Relaxed surfaces of Nd3Au3As4 (I-43d)

Miller indices refer to the conventional cell with roughly a = 9.7 Å. A slab's termination, or an adsorbate's site, needn't be the most stable one. Unless it was free, the lattice is the bulk crystal's, which may come from another functional.

A (110) slab (16 As, 12 Au and 12 Nd atoms), relaxed in r2SCAN:
40
Lattice="8.4002 0 0 -2.8001 7.9198 0 0 0 29.2374" pbc="T T F"
As 5.835 0.082 7.939
Au 4.308 2.126 8.018
Au 1.655 5.938 8.597
As 2.318 3.409 8.878
Nd 4.665 5.294 9.026
Nd 7.517 1.926 9.521
As -0.6 5.321 9.788
Nd 3.916 0.385 10.437
Au -1.829 7.471 10.484
As 5.273 3.234 11.194
As 3.845 7.202 11.272
Nd 2.179 4.575 11.77
Au -0.6 3.533 12.038
As 1.033 1.456 12.235
Au 3.498 2.113 12.898
Nd 6.25 5.861 12.95
As 1.007 7.334 13.461
Nd 6.359 1.523 13.759
Au 3.493 6.43 13.823
As 0.085 3.993 14.608
As 4.285 3.993 14.629
Au -0.707 6.43 15.414
Nd 2.159 1.523 15.479
As 5.207 7.334 15.777
Au -0.702 2.113 16.339
Nd 2.05 5.861 16.288
As 5.233 1.456 17.003
Au 3.6 3.533 17.2
Nd 6.38 4.575 17.467
As 1.073 3.234 18.043
As -0.355 7.202 17.965
Nd 8.117 0.385 18.801
Au 2.371 7.471 18.753
As 3.6 5.321 19.449
Nd 3.316 1.926 19.716
Nd 0.465 5.294 20.212
As 6.518 3.409 20.359
Au 5.855 5.938 20.641
Au 0.108 2.126 21.219
As 1.635 0.082 21.299

A (110) slab (16 As, 12 Au and 12 Nd atoms), relaxed in r2SCAN with the first 15 atoms held:
40
Lattice="8.4002 0 0 -2.8001 7.9198 0 0 0 28.3801" pbc="T T F"
Au -0.7 3.465 12.047
Nd 2.1 4.455 12.047
As 0.93 1.316 12.34
Au 3.5 1.98 12.904
Nd -2.1 5.94 12.904
As 0.93 7.256 13.469
Nd 6.3 1.485 13.761
Au 3.5 6.435 13.761
As 0.009 3.96 14.619
As 4.209 3.96 14.619
Nd 2.1 1.485 15.476
Au -0.7 6.435 15.476
As 5.131 7.256 15.769
Au -0.7 1.98 16.333
Nd 2.1 5.94 16.333
As 2.816 7.813 7.557
As 5.281 7.724 7.723
Au 4.353 2.02 8.233
Au 1.645 5.838 8.743
As 2.224 3.269 9.056
Nd 4.586 5.181 9.111
Nd 7.558 2.165 9.375
As -0.658 5.337 10.016
Au -2.202 7.576 10.268
Nd 3.59 0.285 10.446
As 5.186 3.237 11.301
As 3.624 7.164 11.279
As 5.173 1.328 17.102
Au 3.547 3.504 17.159
Nd 6.319 4.474 17.18
As 1.05 3.167 17.918
As -0.511 7.196 18.659
Au 2.139 7.37 18.991
Nd 7.937 0.75 19.07
As 3.592 5.322 19.426
Nd 3.808 2.239 19.839
Au 6.058 5.733 19.831
Nd 0.609 4.7 20.239
As 6.568 3.141 20.418
Au 1.314 1.991 21.434

A (211) slab (24 As, 18 Au and 18 Nd atoms), relaxed in r2SCAN with the first 24 atoms held:
60
Lattice="8.4002 0 0 0 13.7174 0 0 0 26.9047" pbc="T T F"
Au 3.5 7.716 11.225
Au 7.7 12.86 11.225
As 0.009 10.288 11.72
As 4.209 10.288 11.72
Nd 6.3 7.716 12.215
Nd 2.1 12.86 12.215
As 7.931 1.15 13.036
As 3.731 5.709 13.036
Nd 4.9 2.572 13.205
Nd 0.7 4.287 13.205
Au 2.1 1.715 13.7
Au 6.3 5.144 13.7
Nd 2.1 8.573 13.7
Nd 6.3 12.003 13.7
Au 7.7 9.431 14.195
Au 3.5 11.145 14.195
As 3.731 0 15.028
As 7.931 6.859 15.028
As 5.131 9.138 15.016
As 0.93 11.438 15.016
Au 6.3 0.857 15.185
Au 2.1 6.001 15.185
As 2.809 3.429 15.68
As 7.009 3.429 15.68
As 5.277 3.205 7.759
As 1.077 3.653 7.759
Nd 2.929 1.5 8.232
Nd 7.129 5.358 8.232
As 5.133 7.949 8.946
As 0.933 12.627 8.946
Au 7.678 8.108 9.481
Au 3.478 12.469 9.481
Nd 7.809 1.733 9.64
Nd 3.609 5.126 9.64
Nd 1.968 9.773 9.593
Nd 6.168 10.803 9.593
Au 4.957 2.487 10.264
Au 0.757 4.371 10.264
As 1.024 6.892 10.892
As 5.224 13.684 10.892
As 2.347 2.358 11.079
As 6.547 4.501 11.079
Nd 0.764 1.143 16.374
Nd 4.964 5.716 16.374
As 2.446 8.007 17.052
Nd 7.095 9.632 17.103
Nd 2.895 10.944 17.103
As 6.646 12.569 17.052
Nd 5.045 2.036 17.676
Nd 0.845 4.822 17.676
Au 4.666 8.029 18.305
Au 0.466 12.547 18.305
Au 0.442 7.76 18.518
Au 4.642 12.817 18.518
As 7.761 2.532 18.774
As 3.561 4.326 18.774
Au 2.292 2.063 19.028
Au 6.492 4.795 19.028
As 6.642 7.265 19.593
As 2.442 13.311 19.593

A (310) slab (32 As, 24 Au and 24 Nd atoms), relaxed in r2SCAN with the first 30 atoms held:
80
Lattice="9.6997 0 0 -4.8498 15.3365 0 0 0 27.7892" pbc="T T F"
Nd 2.425 1.917 12.361
Nd 4.85 5.751 12.361
As 8.886 1.019 12.482
As 6.461 8.688 12.482
As 0.813 11.24 12.492
Au -3.637 14.57 12.744
Nd 1.212 14.57 12.744
As 5.663 2.562 12.997
As 1.612 5.115 13.006
As 4.037 12.784 13.006
Nd 0 8.052 13.128
Nd -2.425 11.886 13.128
Au 7.275 6.518 13.895
Au 4.85 10.352 13.895
As 3.238 8.173 14.026
Nd -1.212 3.834 14.278
Au 3.637 3.834 14.278
As -1.612 14.832 14.53
Au 7.275 1.15 14.661
Au 0 12.653 14.661
Nd 2.425 11.119 15.428
Nd 4.85 14.953 15.428
As 1.612 2.553 15.55
As -0.813 10.221 15.55
As 5.663 5.106 15.559
Au 1.212 8.435 15.812
Nd 6.062 8.435 15.812
As -0.813 6.649 16.074
As 5.663 11.764 16.064
As 1.612 14.317 16.074
As -1.227 5.055 7.482
Au -2.647 13.676 7.558
Au 6.126 5.653 7.975
Au -0.217 7.169 8.261
Au 3.728 8.909 8.497
Nd 3.231 0.95 8.617
As 1.991 10.762 8.67
Au 8.249 0.712 8.958
As 0.635 2.013 9.336
As 4.156 6.641 9.301
As 1.341 14.771 9.283
Nd -0.556 12.317 9.414
Nd 1.485 4.953 9.535
Nd 6.837 8.017 9.616
As 0.737 8.861 9.817
As 4.095 3.503 9.942
Nd 7.16 3.468 9.869
As -3.297 11.057 9.889
Nd 5.204 13.804 10.023
Au 2.34 12.634 10.64
Au 5.21 1.277 10.808
As -1.655 14.517 11.052
Au -1.191 9.979 11.207
Nd 3.68 10.006 11.225
As -1.607 5.728 11.52
Au 2.287 7.239 11.452
Au -0.045 3.421 11.59
Nd 4.651 1.649 16.041
Nd 2.949 5.941 16.5
Au 0.506 4.252 17.056
As 7.789 2.232 17.197
Nd -1.406 13.331 17.336
Au 1.905 0.744 17.444
Au 3.654 13.125 17.388
As 3.209 8.709 17.59
Au -2.085 10.235 17.708
Nd 7.328 5.15 18.117
As 1.359 12.25 18.273
Au 5.48 2.756 18.614
Nd 0.143 8.327 18.629
Au 5.25 7.379 18.783
As -4.151 14.202 18.753
Nd 2.082 15.229 18.842
Nd 4.75 10.784 18.878
As 4.042 0.636 19.088
As 4.406 4.991 19.141
Nd 2.3 3.182 19.278
As 0.385 5.469 19.313
As -2.728 8.953 19.746
Au 1.787 10.611 20.042

A (321) slab (32 As, 24 Au and 24 Nd atoms), relaxed in r2SCAN with the first 36 atoms held:
80
Lattice="8.4002 0 0 -2.8001 20.9537 0 0 0 25.8894" pbc="T T F"
Au 4.9 14.406 11
Nd 3.5 17.025 11
Nd 4.9 0.374 11.324
Nd 6.3 5.613 11.324
As 0.009 8.232 11.324
As 4.209 8.232 11.324
Au -0.7 10.851 11.324
As 5.131 11.723 11.333
Au 0.7 16.089 11.324
Nd 0.7 2.058 11.649
Au -0.7 20.392 11.649
As 3.731 3.486 11.751
As 2.33 13.963 11.751
As -1.87 16.222 12.186
Au 6.3 2.806 12.297
Nd 2.1 10.664 12.297
As 0.93 18.458 12.629
Nd 2.1 6.174 12.945
Au 3.5 19.27 12.945
As -0.47 12.48 13.482
Au -0.7 6.922 13.593
Nd 6.3 9.541 13.593
As 2.809 0.748 13.917
As 7.009 0.748 13.917
Au 2.1 3.368 13.917
As -0.47 4.239 13.925
Au 3.5 8.606 13.917
Nd 4.9 13.844 13.917
Nd -2.1 19.083 13.917
Au 2.1 12.909 14.241
Nd 0.7 15.528 14.241
As 5.131 6.479 14.344
As 3.731 16.956 14.344
As 0.93 8.738 14.778
Nd 4.9 3.18 14.889
Au -2.1 16.277 14.889
As 4.941 6.413 8.113
Au 4.243 17.414 8.197
Au 4.73 0.632 8.402
Nd 4.824 20.612 8.441
As 2.249 19.012 8.541
Au 7.385 6.069 8.56
As 5.562 15.31 8.558
Au 0.813 2.553 8.748
Nd 3.779 3.501 8.654
As 2.211 0.4 8.828
Nd 3.054 13.504 8.846
As 1.182 15.679 8.784
Nd 1.913 8.036 9.113
As 0.939 10.958 9.068
As 6.551 2.406 9.279
Nd 6.233 9.041 9.345
Nd -0.591 17.989 9.478
Au 3.546 10.56 9.594
As 0.993 4.982 9.661
Nd -0.642 13.675 10.22
Au 3.532 5.844 10.377
As 5.25 19.745 11.034
As 3.536 10.896 15.205
Nd 2.104 19.925 15.478
Nd 0.523 1.652 16.062
As 2.556 5.138 16.095
Nd 0.502 11.124 16.286
Au 5.764 11.842 16.419
Nd -0.885 6.862 16.535
Nd 3.514 7.992 16.719
As 2.691 13.944 16.704
As 6.375 9.454 16.804
Au -0.598 19.801 16.806
As 3.384 1.134 16.937
As 5.194 14.209 16.92
As -0.829 17.324 16.929
As 4.734 20.091 16.941
Au 1.327 16.029 17.056
Nd 4.549 17.115 17.163
Au 6.051 1.48 17.319
Au 4.887 4.895 17.297
Au 0.577 4.399 17.4
Au 1.049 8.701 18.216
As 6.781 3.69 18.362
